Relaxed structures: Im-3m W(110) on Fm-3m TaC(100)

7 cells of W(110) on 5 of TaC(100), with [1-10] along [001]; the film is strained by +0.7% and −0.3% in the plane and +0.0% along its normal. The learned potential PET-MAD placed the film on the substrate, for up to three pairs of terminations. DFT then relaxed up to 6 Å on each side of the interface, with the rest of the substrate held and the rest of the film rigid, and the same atoms of each slab alone.

The interface (C30Ta30W42), relaxed in r2SCAN+rVV10:
102
Lattice="3.1504 3.1504 0 -9.4512 6.3008 0 0 0 38.4" pbc="T T F"
C 0.004 0.003 6.908
C -3.147 3.153 6.908
C 0.004 3.153 6.908
C -6.297 6.303 6.908
C -3.147 6.303 6.908
Ta -1.571 1.579 7.13
Ta 1.579 1.579 7.13
Ta -4.722 4.73 7.13
Ta -1.571 4.73 7.13
Ta -4.721 7.88 7.13
C -1.575 1.576 9.188
C 1.576 1.576 9.188
C -4.725 4.726 9.188
C -1.575 4.726 9.188
C -4.725 7.876 9.188
Ta 0 0 9.267
Ta -3.15 3.15 9.267
Ta 0 3.15 9.267
Ta -6.3 6.301 9.267
Ta -3.15 6.301 9.267
C 0 0 11.439
Ta -1.575 1.575 11.439
Ta 1.575 1.575 11.439
C -3.15 3.15 11.439
C 0 3.15 11.439
Ta -4.726 4.726 11.439
Ta -1.575 4.726 11.439
C -6.301 6.301 11.439
C -3.15 6.301 11.439
Ta -4.726 7.876 11.439
C -1.579 1.574 13.652
C 1.575 1.573 13.651
Ta -3.151 3.162 13.692
Ta -0.008 3.157 13.662
C -4.721 4.73 13.687
C -1.574 4.731 13.678
Ta -6.288 6.302 13.693
Ta -3.146 6.307 13.703
C -4.721 7.878 13.678
Ta -6.293 9.444 13.664
Ta -1.588 1.566 15.869
C -0.013 3.148 15.853
C -3.139 3.167 15.887
Ta -4.699 4.754 15.867
Ta -1.583 4.755 15.943
C -6.286 6.314 15.888
Ta -7.885 7.865 15.87
Ta -4.698 7.869 15.939
C -6.306 9.438 15.853
C -3.132 6.32 15.956
Ta -0.018 3.093 18.012
Ta 3.094 3.133 18.014
C -1.613 1.519 18.09
C 1.518 1.536 18.089
Ta -3.071 3.106 18.055
Ta -6.344 6.38 18.055
C -1.535 4.679 18.201
Ta -2.983 6.468 18.154
C -4.77 7.919 18.203
C -4.555 4.914 18.94
W -1.563 1.278 20.243
W 1.277 1.591 20.244
W -1.222 3.969 20.386
W -5.494 8.238 20.393
W -3.983 3.412 20.589
W -6.045 5.479 20.591
W -3.477 5.983 20.744
W 0.007 2.712 22.561
W 2.703 3.168 22.565
W -2.696 2.228 22.673
W -7.232 6.765 22.676
W -5.009 4.45 22.821
W -2.263 4.897 22.767
W -4.565 7.197 22.767
W -1.577 1.115 24.877
W 1.105 1.585 24.878
W -1.121 3.799 24.918
W -6.12 5.627 24.95
W -5.663 8.34 24.919
W -3.835 3.341 24.95
W -3.409 6.053 24.966
W -2.72 2.241 27.161
W -0.02 2.691 27.161
W 2.681 3.141 27.161
W -4.97 4.491 27.161
W -2.27 4.941 27.161
W -7.221 6.742 27.161
W -4.52 7.192 27.161
W -1.592 1.115 29.385
W 1.108 1.565 29.385
W -3.843 3.365 29.385
W -1.142 3.815 29.385
W -6.093 5.615 29.385
W -3.393 6.065 29.385
W -5.643 8.316 29.385
W -2.716 2.236 31.534
W -0.015 2.686 31.534
W 2.685 3.136 31.534
W -4.966 4.486 31.534
W -2.265 4.937 31.534
W -7.216 6.737 31.534
W -4.516 7.187 31.534

The strained slab of Im-3m W(110) alone (W42), relaxed in r2SCAN+rVV10:
42
Lattice="3.1504 3.1504 0 -9.4512 6.3008 0 0 0 24" pbc="T T F"
W -1.568 1.16 6.478
W 1.132 1.61 6.478
W -3.818 3.41 6.478
W -1.118 3.86 6.478
W -6.068 5.661 6.478
W -3.368 6.11 6.478
W -5.618 8.361 6.478
W -2.695 2.286 8.64
W 0.005 2.736 8.64
W 2.706 3.186 8.64
W -4.945 4.536 8.64
W -2.245 4.986 8.64
W -7.196 6.787 8.64
W -4.495 7.237 8.64
W -1.571 1.161 10.883
W 1.13 1.611 10.883
W -3.821 3.412 10.883
W -1.12 3.862 10.883
W -6.071 5.662 10.883
W -3.371 6.112 10.883
W -5.621 8.362 10.883
W -2.696 2.287 13.118
W 0.004 2.737 13.118
W 2.704 3.187 13.118
W -4.947 4.537 13.118
W -2.246 4.987 13.118
W -7.197 6.787 13.118
W -4.497 7.237 13.118
W -1.569 1.16 15.343
W 1.132 1.61 15.343
W -3.819 3.411 15.343
W -1.119 3.861 15.343
W -6.069 5.661 15.343
W -3.369 6.111 15.343
W -5.619 8.361 15.343
W -2.692 2.282 17.491
W 0.008 2.732 17.491
W 2.709 3.182 17.491
W -4.942 4.532 17.491
W -2.242 4.982 17.491
W -7.192 6.782 17.491
W -4.492 7.232 17.491
